Relaxed structures: I4/mmm In(101) on P6/mmm MgB2(10-11)

7 cells of In(101) on 5 of MgB2(10-11), with [1-5-1] along [10-1-2]; the film is strained by +0.7% and +0.1% in the plane and −0.6% along its normal. The learned potential PET-MAD placed the film on the substrate, for up to three pairs of terminations. DFT then relaxed up to 6 Å on each side of the interface, with the rest of the substrate held and the rest of the film rigid, and the same atoms of each slab alone.

The interface (B60In35Mg30), relaxed in r2SCAN+rVV10:
125
Lattice="0 8.7744 0 -7.6688 -4.3872 0 0 0 38.4" pbc="T T F"
B -7.667 -1.579 7.277
B -4.6 -1.58 7.277
B -6.134 2.808 7.277
B -3.066 2.808 7.277
B -1.532 7.195 7.277
Mg -4.605 0.82 7.406
Mg -1.538 0.82 7.406
Mg -6.139 5.207 7.406
Mg -3.072 5.207 7.406
Mg -0.004 5.207 7.406
B -6.135 -1.13 7.617
B -3.067 -1.13 7.617
B -4.601 3.257 7.617
B -1.533 3.257 7.617
B 0 7.644 7.617
B -6.135 -0.052 9.19
B -3.067 -0.052 9.19
B -4.601 4.335 9.19
B -1.533 4.335 9.19
B 0 8.723 9.19
Mg -4.603 -2.028 9.63
Mg -6.137 2.359 9.63
Mg -3.069 2.359 9.63
Mg -0.002 2.359 9.63
Mg -1.536 6.747 9.63
B -4.601 0.418 9.871
B -1.534 0.418 9.871
B -6.135 4.805 9.871
B -3.068 4.805 9.871
B 0 4.805 9.871
B -6.135 -2.906 11.301
B -4.601 1.482 11.301
B -1.533 1.482 11.301
B -3.067 5.869 11.301
B 0 5.869 11.301
Mg -6.137 -0.434 11.667
Mg -3.07 -0.434 11.667
Mg -4.603 3.953 11.667
Mg -1.536 3.953 11.667
Mg -0.002 8.34 11.667
B -4.601 -2.364 11.995
B -6.135 2.023 11.995
B -3.067 2.023 11.995
B 0 2.023 11.995
B -1.534 6.41 11.995
B -4.601 -1.292 13.405
B -6.135 3.095 13.405
B -3.067 3.095 13.405
B 0 3.095 13.405
B -1.534 7.483 13.405
Mg -6.133 -3.216 13.774
Mg -4.6 1.172 13.768
Mg -1.531 1.171 13.772
Mg -3.066 5.56 13.77
Mg 0 5.561 13.767
B -6.132 -0.752 14.137
B -3.065 -0.753 14.138
B -7.667 3.637 14.137
B -4.597 3.641 14.138
B -1.529 3.64 14.136
B -6.137 0.311 15.555
B -3.067 0.307 15.557
B 0 0.309 15.559
B -4.605 4.702 15.556
B -1.538 4.704 15.552
Mg -4.602 -1.617 15.865
Mg -6.138 2.777 15.855
Mg -3.067 2.773 15.854
Mg 0 2.771 15.855
Mg -1.538 7.162 15.862
B -4.604 0.826 16.239
B -0.002 5.22 16.236
B -1.532 0.829 16.25
B -6.134 5.217 16.256
B -3.065 5.22 16.252
B -6.145 -2.479 17.737
B -4.605 1.92 17.704
B -1.54 1.915 17.718
B -3.084 6.302 17.743
B -0.013 6.314 17.719
Mg -6.138 -0.05 18.025
Mg -3.062 -0.022 18.033
Mg -7.661 4.348 18.039
Mg -4.587 4.333 18.008
Mg -1.539 4.319 18.011
B -6.145 2.329 18.247
B -4.608 -2.029 18.316
B -3.081 2.368 18.256
B -0.009 2.377 18.267
B -1.543 6.704 18.282
In -4.485 -0.78 20.599
In -6.229 1.958 20.614
In -3.161 2.978 20.601
In -0.005 3.342 20.6
In -5.842 5.189 20.595
In -1.415 0.304 20.681
In -1.873 5.98 20.654
In -4.476 1.795 23.178
In -1.263 2.397 23.242
In -3.494 4.99 23.192
In -5.698 -1.341 23.293
In -2.425 -0.754 23.315
In -0.097 5.629 23.279
In -6.75 4.31 23.364
In -6.869 -2.352 26.001
In -3.583 -1.725 26.001
In -5.774 0.782 26.001
In -2.487 1.409 26.001
In -4.678 3.916 26.001
In -1.392 4.543 26.001
In -0.296 7.676 26.001
In -7.256 -0.457 28.611
In -3.969 0.17 28.611
In -0.683 0.797 28.611
In -6.16 2.677 28.611
In -2.874 3.304 28.611
In -5.065 5.81 28.611
In -1.778 6.437 28.611
In -5.45 -1.082 31.307
In -2.163 -0.455 31.307
In -7.641 1.425 31.307
In -4.354 2.052 31.307
In -1.067 2.679 31.307
In -6.545 4.559 31.307
In -3.259 5.186 31.307

The strained slab of I4/mmm In(101) alone (In35), relaxed in r2SCAN+rVV10:
35
Lattice="0 8.7744 0 -7.6688 -4.3872 0 0 0 24" pbc="T T F"
In -7.384 -0.758 6.698
In -4.096 -0.132 6.7
In -0.812 0.494 6.697
In -6.288 2.375 6.698
In -3.003 3.001 6.699
In -5.194 5.509 6.698
In -1.907 6.134 6.699
In -5.434 -1.23 9.357
In -2.147 -0.603 9.357
In -7.625 1.278 9.356
In -4.34 1.904 9.357
In -1.052 2.531 9.356
In -6.531 4.412 9.356
In -3.243 5.038 9.357
In -6.838 -2.433 11.989
In -3.551 -1.806 11.989
In -5.742 0.701 11.989
In -2.455 1.327 11.989
In -4.646 3.834 11.989
In -1.36 4.461 11.989
In -0.264 7.595 11.989
In -7.224 -0.538 14.599
In -3.937 0.088 14.599
In -0.651 0.715 14.599
In -6.128 2.595 14.599
In -2.842 3.222 14.599
In -5.033 5.729 14.599
In -1.746 6.356 14.599
In -5.418 -1.163 17.295
In -2.131 -0.536 17.295
In -7.609 1.344 17.295
In -4.322 1.97 17.295
In -1.036 2.597 17.295
In -6.513 4.477 17.295
In -3.227 5.104 17.295
